Relaxed surfaces of CaRh3Ga2 (P6/mmm)

Miller indices refer to the conventional cell with roughly a = 5.6 Å, c = 3.9 Å. A slab's termination, or an adsorbate's site, needn't be the most stable one. Unless it was free, the lattice is the bulk crystal's, which may come from another functional.

A (11-21) slab (4 Ca, 8 Ga and 12 Rh atoms), relaxed in RPBE with the first 12 atoms held:
24
Lattice="6.8712 0 0 -0.1699 6.8691 0 0 0 23.0314" pbc="T T F"
Ca 2.177 2.232 9.799
Rh 5.613 2.232 9.799
Ga 6.701 4.521 9.799
Rh 2.092 5.666 9.799
Ga 4.354 6.811 9.799
Rh 6.616 6.782 10.943
Rh 4.439 1.029 12.088
Ga 6.701 2.174 12.088
Rh 0.919 4.463 12.088
Ca 4.354 4.463 12.088
Ga 2.007 6.753 12.088
Rh 2.092 2.145 13.232
Ga 4.517 2.324 7.44
Ga 2.212 4.573 7.44
Rh 3.453 0.094 7.6
Rh 0.009 3.454 7.6
Ca 0.04 0.041 7.752
Rh 4.463 4.575 8.554
Rh 6.559 3.429 14.235
Rh 3.265 6.642 14.235
Ca 6.507 6.67 14.183
Ga 4.307 2.148 14.482
Ga 2.041 4.359 14.482
Rh 4.387 4.497 15.241

A (11-21) slab (4 Ca, 8 Ga and 12 Rh atoms), relaxed in RPBE with the first 17 atoms held:
24
Lattice="6.8712 0 0 -0.1699 6.8691 0 0 0 23.0314" pbc="T T F"
Ga 4.517 2.324 6.19
Ga 2.212 4.573 6.19
Rh 3.453 0.094 6.35
Rh 0.009 3.454 6.35
Ca 0.04 0.041 6.502
Rh 4.463 4.575 7.304
Ca 2.177 2.232 8.549
Rh 5.613 2.232 8.549
Ga 6.701 4.521 8.549
Rh 2.092 5.666 8.549
Ga 4.354 6.811 8.549
Rh 6.616 6.782 9.693
Rh 4.439 1.029 10.838
Ga 6.701 2.174 10.838
Rh 0.919 4.463 10.838
Ca 4.354 4.463 10.838
Ga 2.007 6.753 10.838
Rh 1.982 2.032 12.14
Ca 6.486 6.648 12.938
Rh 6.538 3.411 12.991
Rh 3.248 6.62 12.991
Ga 4.285 2.142 13.215
Ga 2.035 4.337 13.215
Rh 4.37 4.479 14.01

A (11-21) slab (4 Ca, 8 Ga and 12 Rh atoms), relaxed in RPBE with the first 13 atoms held:
24
Lattice="6.8712 0 0 -0.1699 6.8691 0 0 0 23.0314" pbc="T T F"
Rh 4.387 4.497 6.541
Ga 4.307 2.148 7.299
Ga 2.041 4.359 7.299
Rh 6.559 3.429 7.547
Rh 3.265 6.642 7.547
Ca 6.507 6.67 7.599
Rh 2.092 2.145 8.549
Rh 4.439 1.029 9.693
Ga 6.701 2.174 9.693
Rh 0.919 4.463 9.693
Ca 4.354 4.463 9.693
Ga 2.007 6.753 9.693
Rh 6.616 6.782 10.838
Ca 2.284 2.341 11.856
Ga 6.696 4.483 11.932
Ga 4.316 6.804 11.932
Rh 5.586 2.223 12.007
Rh 2.084 5.639 12.007
Rh 4.487 4.599 13.241
Ca 0.092 0.094 13.947
Rh 3.481 0.108 14.159
Rh 0.022 3.483 14.159
Ga 4.521 2.347 14.354
Ga 2.234 4.577 14.354

A (11-21) slab with H added as an adsorbate (4 Ca, 8 Ga, 1 H and 12 Rh atoms), relaxed in RPBE with the first 17 atoms held:
25
Lattice="6.8712 0 0 -0.1699 6.8691 0 0 0 23.0314" pbc="T T F"
Ga 4.517 2.324 6.19
Ga 2.212 4.573 6.19
Rh 3.453 0.094 6.35
Rh 0.009 3.454 6.35
Ca 0.04 0.041 6.502
Rh 4.463 4.575 7.304
Ca 2.177 2.232 8.549
Rh 5.613 2.232 8.549
Ga 6.701 4.521 8.549
Rh 2.092 5.666 8.549
Ga 4.354 6.811 8.549
Rh 6.616 6.782 9.693
Rh 4.439 1.029 10.838
Ga 6.701 2.174 10.838
Rh 0.919 4.463 10.838
Ca 4.354 4.463 10.838
Ga 2.007 6.753 10.838
Rh 1.995 2.074 12.1
Rh 6.581 3.413 13.043
Ca 6.471 6.62 12.953
Rh 3.227 6.655 12.982
Ga 4.29 2.185 13.213
Ga 2.01 4.363 13.23
Rh 4.349 4.538 14.016
H 6.044 4.34 14.438

A (11-21) slab with H added as an adsorbate (4 Ca, 8 Ga, 1 H and 12 Rh atoms), relaxed in RPBE with the first 13 atoms held:
25
Lattice="6.8712 0 0 -0.1699 6.8691 0 0 0 23.0314" pbc="T T F"
Rh 4.387 4.497 6.541
Ga 4.307 2.148 7.299
Ga 2.041 4.359 7.299
Rh 6.559 3.429 7.547
Rh 3.265 6.642 7.547
Ca 6.507 6.67 7.599
Rh 2.092 2.145 8.549
Rh 4.439 1.029 9.693
Ga 6.701 2.174 9.693
Rh 0.919 4.463 9.693
Ca 4.354 4.463 9.693
Ga 2.007 6.753 9.693
Rh 6.616 6.782 10.838
Ca 2.282 2.34 11.898
Ga 6.71 4.482 11.946
Ga 4.327 6.799 11.927
Rh 5.545 2.241 11.973
Rh 2.081 5.666 12.026
Rh 4.526 4.613 13.258
Ca 0.094 0.136 13.967
Rh 0.152 3.349 14.131
Rh 3.529 0.132 14.164
H 1.356 2.221 14.37
Ga 4.61 2.377 14.369
Ga 2.263 4.619 14.367

A (11-21) slab with H added as an adsorbate (4 Ca, 8 Ga, 1 H and 12 Rh atoms), relaxed in RPBE with the first 13 atoms held:
25
Lattice="6.8712 0 0 -0.1699 6.8691 0 0 0 23.0314" pbc="T T F"
Rh 4.387 4.497 6.541
Ga 4.307 2.148 7.299
Ga 2.041 4.359 7.299
Rh 6.559 3.429 7.547
Rh 3.265 6.642 7.547
Ca 6.507 6.67 7.599
Rh 2.092 2.145 8.549
Rh 4.439 1.029 9.693
Ga 6.701 2.174 9.693
Rh 0.919 4.463 9.693
Ca 4.354 4.463 9.693
Ga 2.007 6.753 9.693
Rh 6.616 6.782 10.838
Ca 2.322 2.38 11.823
Ga 4.475 0.027 11.992
Rh 5.571 2.28 11.977
Ga -0.084 4.474 11.992
Rh 2.141 5.626 11.977
Rh 4.574 4.689 13.174
Ca 0.079 0.081 13.946
Rh 3.185 0.506 14.1
Rh 0.427 3.197 14.1
H 1.777 1.822 14.205
Ga 4.742 2.487 14.377
Ga 2.369 4.803 14.377
